Relaxed structures from a DFT study of the 180° domain wall on (100) in tetragonal BaTiO3

They can include metastable forms and reference structures, such as a clean host or a free molecule. Learned potentials proposed many of the starting structures, and made any amorphous part.

The unit cell (1 Ba, 3 O and 1 Ti atoms), relaxed in r2SCAN+rVV10:
5
Lattice="3.8482 0 0 0 3.8482 0 0 0 4.2831" pbc="T T T"
Ba 0 0 0.028
O 1.924 0 2.012
O 0 1.924 2.012
Ti 1.924 1.924 2.252
O 1.924 1.924 4.061

The unit cell (1 Ba, 3 O and 1 Ti atoms), relaxed in r2SCAN:
5
Lattice="3.8528 0 0 0 3.8528 0 0 0 4.3744" pbc="T T T"
Ba 0 0 0.058
O 1.926 0 2.046
O 0 1.926 2.046
Ti 1.926 1.926 2.319
O 1.926 1.926 4.115

The unit cell (1 Ba, 3 O and 1 Ti atoms), relaxed in PBEsol:
5
Lattice="3.8367 0 0 0 3.8367 0 0 0 4.2718" pbc="T T T"
Ba 0 0 0.037
O 1.918 0 2
O 0 1.918 2
Ti 1.918 1.918 2.247
O 1.918 1.918 4.054
